Relaxed surfaces of CsNi4As2 (R-3m)

Miller indices refer to the conventional cell with roughly a = 4.0 Å, c = 27.7 Å. A slab's termination, or an adsorbate's site, needn't be the most stable one. Unless it was free, the lattice is the bulk crystal's, which may come from another functional.

A (0001) slab (4 As, 2 Cs and 8 Ni atoms), relaxed in r2SCAN:
14
Lattice="3.9687 0 0 0 6.874 0 0 0 25.5951" pbc="T T F"
Cs 0 6.848 8.413
As 0 2.313 10.979
As 1.984 5.706 10.971
Ni 1.984 1.148 11.542
Ni 0 4.582 11.55
Ni 0 0.003 12.305
Ni 1.984 3.436 12.308
Ni 0 2.289 13.291
Ni 1.984 5.73 13.287
Ni 0 4.584 14.045
Ni 1.984 1.143 14.053
As 1.984 3.46 14.624
As 0 6.852 14.617
Cs 0 2.318 17.183

A (0001) slab with H added as an adsorbate (8 As, 4 Cs, 1 H and 16 Ni atoms), relaxed in r2SCAN with the first 14 atoms held:
29
Lattice="3.9687 6.874 0 -3.9687 6.874 0 0 0 25.5951" pbc="T T F"
Cs 0 6.848 7.163
Cs 0 13.722 7.163
As 0 2.313 9.729
As -1.984 5.706 9.721
As 1.984 5.706 9.721
As 0 9.187 9.729
Ni 0 4.582 10.3
Ni -1.984 8.022 10.292
Ni 1.984 8.022 10.292
Ni 0 11.456 10.3
Ni 0 0.003 11.055
Ni 0 6.877 11.055
Ni -1.984 10.31 11.058
Ni 1.984 10.31 11.058
Ni 0 2.29 12.036
Ni -2.009 5.712 12.043
Ni 2.009 5.712 12.043
Ni 0 9.219 12.054
Ni 0 4.596 12.767
Ni -1.952 8.004 12.769
Ni 1.952 8.004 12.769
Ni 0 11.49 13.043
As 0 0.079 13.348
As -1.944 3.425 13.357
As 1.944 3.425 13.357
As 0 6.836 13.377
H 0 11.652 14.502
Cs 0 9.129 15.923
Cs 0 2.378 15.958

A (0001) slab with H added as an adsorbate (8 As, 4 Cs, 1 H and 16 Ni atoms), relaxed in r2SCAN with the first 14 atoms held:
29
Lattice="3.9687 6.874 0 -3.9687 6.874 0 0 0 25.5951" pbc="T T F"
Cs 0 6.848 7.163
Cs 0 13.722 7.163
As 0 2.313 9.729
As -1.984 5.706 9.721
As 1.984 5.706 9.721
As 0 9.187 9.729
Ni 0 4.582 10.3
Ni -1.984 8.022 10.292
Ni 1.984 8.022 10.292
Ni 0 11.456 10.3
Ni 0 0.003 11.055
Ni 0 6.877 11.055
Ni -1.984 10.31 11.058
Ni 1.984 10.31 11.058
Ni 0 2.29 12.049
Ni -1.978 5.732 12.044
Ni 1.979 5.731 12.042
Ni 0 9.159 12.044
Ni 0.002 4.585 12.827
Ni -1.981 8.019 12.822
Ni 1.98 8.016 12.816
Ni 0 11.457 12.78
As -0.001 6.873 13.354
As -1.973 10.315 13.359
As 1.978 10.312 13.362
As 0 13.742 13.36
Cs 0.017 2.297 16.218
Cs 0.107 11.508 16.394
H -1.95 10.317 17.665

A (0001) slab with H added as an adsorbate (8 As, 4 Cs, 1 H and 16 Ni atoms), relaxed in r2SCAN with the first 14 atoms held:
29
Lattice="3.9687 6.874 0 -3.9687 6.874 0 0 0 25.5951" pbc="T T F"
Cs 0 6.848 7.163
Cs 0 13.722 7.163
As 0 2.313 9.729
As -1.984 5.706 9.721
As 1.984 5.706 9.721
As 0 9.187 9.729
Ni 0 4.582 10.3
Ni -1.984 8.022 10.292
Ni 1.984 8.022 10.292
Ni 0 11.456 10.3
Ni 0 0.003 11.055
Ni 0 6.877 11.055
Ni -1.984 10.31 11.058
Ni 1.984 10.31 11.058
Ni 0.007 2.274 12.044
Ni -0.007 9.148 12.044
Ni 1.984 5.707 12.055
Ni -1.984 5.763 12.056
Ni -0.012 4.555 12.807
Ni 1.984 8.002 12.818
Ni 0.012 11.429 12.807
Ni -1.984 8.067 12.904
As -0.004 6.828 13.349
As 0.004 13.702 13.349
As 1.984 3.507 13.437
As 1.984 10.308 13.383
H 1.984 3.78 15.075
Cs -0.047 2.158 15.97
Cs 0.047 9.032 15.97

A (0001) slab with H added as an adsorbate (8 As, 4 Cs, 1 H and 16 Ni atoms), relaxed in r2SCAN with the first 14 atoms held:
29
Lattice="3.9687 6.874 0 -3.9687 6.874 0 0 0 25.5951" pbc="T T F"
Cs 0 6.848 7.163
Cs 0 13.722 7.163
As 0 2.313 9.729
As -1.984 5.706 9.721
As 1.984 5.706 9.721
As 0 9.187 9.729
Ni 0 4.582 10.3
Ni -1.984 8.022 10.292
Ni 1.984 8.022 10.292
Ni 0 11.456 10.3
Ni 0 0.003 11.055
Ni 0 6.877 11.055
Ni -1.984 10.31 11.058
Ni 1.984 10.31 11.058
Ni 0 2.288 12.049
Ni -1.979 5.733 12.042
Ni 1.979 5.733 12.042
Ni 0 9.161 12.044
Ni 0 4.583 12.816
Ni -1.977 8.019 12.821
Ni 1.977 8.019 12.821
Ni 0 11.461 12.782
As 0 0.002 13.357
As 0 6.869 13.351
As -1.974 10.316 13.365
As 1.974 10.316 13.365
Cs 0 2.315 16.202
Cs 0 11.615 16.35
H 0 4.819 17.358

A (0001) slab with CO added as an adsorbate (8 As, 1 C, 4 Cs, 16 Ni and 1 O atoms), relaxed in r2SCAN with the first 14 atoms held:
30
Lattice="3.9687 6.874 0 -3.9687 6.874 0 0 0 25.5951" pbc="T T F"
Cs 0 6.848 7.163
Cs 0 13.722 7.163
As 0 2.313 9.729
As -1.984 5.706 9.721
As 1.984 5.706 9.721
As 0 9.187 9.729
Ni 0 4.582 10.3
Ni -1.984 8.022 10.292
Ni 1.984 8.022 10.292
Ni 0 11.456 10.3
Ni 0 0.003 11.055
Ni 0 6.877 11.055
Ni -1.984 10.31 11.058
Ni 1.984 10.31 11.058
Ni -0.003 2.265 12.038
Ni -2.162 5.636 12.146
Ni 0.001 9.371 12.139
Ni 2.174 5.631 12.152
Ni 0.004 4.563 12.712
Ni -1.947 8.017 12.78
Ni 1.941 8.003 12.787
As 0.003 0.063 13.322
As -1.92 10.338 13.338
As 1.936 10.316 13.325
As -0.005 6.801 13.354
Ni 0.049 11.605 14.151
C 0.377 11.878 15.799
Cs -0.059 4.389 16.026
Cs -0.157 8.723 16.056
O 0.831 12.125 16.869

A (0001) slab with CO added as an adsorbate (8 As, 1 C, 4 Cs, 16 Ni and 1 O atoms), relaxed in r2SCAN with the first 14 atoms held:
30
Lattice="3.9687 6.874 0 -3.9687 6.874 0 0 0 25.5951" pbc="T T F"
Cs 0 6.848 7.163
Cs 0 13.722 7.163
As 0 2.313 9.729
As -1.984 5.706 9.721
As 1.984 5.706 9.721
As 0 9.187 9.729
Ni 0 4.582 10.3
Ni -1.984 8.022 10.292
Ni 1.984 8.022 10.292
Ni 0 11.456 10.3
Ni 0 0.003 11.055
Ni 0 6.877 11.055
Ni -1.984 10.31 11.058
Ni 1.984 10.31 11.058
Ni -1.962 5.746 12.036
Ni -0.171 2.192 12.134
Ni 1.973 5.929 12.146
Ni 0.165 9.057 12.152
Ni 0.021 11.47 12.714
Ni 0.016 4.552 12.79
Ni -1.998 8.063 12.789
As -0.055 6.842 13.319
As 3.929 6.92 13.322
As 1.989 10.235 13.333
As -1.923 10.352 13.355
Ni 1.872 7.902 14.164
C 1.802 7.479 15.811
Cs 0.138 11.612 16.024
Cs 0.305 2.645 16.052
O 1.813 6.96 16.88

A (0001) slab (8 As, 4 Cs and 16 Ni atoms), relaxed in r2SCAN with the first 14 atoms held:
28
Lattice="3.9687 6.874 0 -3.9687 6.874 0 0 0 25.5951" pbc="T T F"
Cs 0 6.848 7.163
Cs 0 13.722 7.163
As 0 2.313 9.729
As -1.984 5.706 9.721
As 1.984 5.706 9.721
As 0 9.187 9.729
Ni 0 4.582 10.3
Ni -1.984 8.022 10.292
Ni 1.984 8.022 10.292
Ni 0 11.456 10.3
Ni 0 0.003 11.055
Ni 0 6.877 11.055
Ni -1.984 10.31 11.058
Ni 1.984 10.31 11.058
Ni 0 2.289 12.044
Ni -1.985 5.732 12.041
Ni 1.985 5.732 12.041
Ni 0 9.161 12.043
Ni 0 4.586 12.798
Ni -1.985 8.018 12.813
Ni 1.985 8.018 12.813
Ni 0 11.455 12.799
As -1.982 3.461 13.372
As 1.982 3.461 13.372
As 0 6.854 13.365
As 0 13.724 13.366
Cs 0 2.308 15.927
Cs 0 9.21 15.927
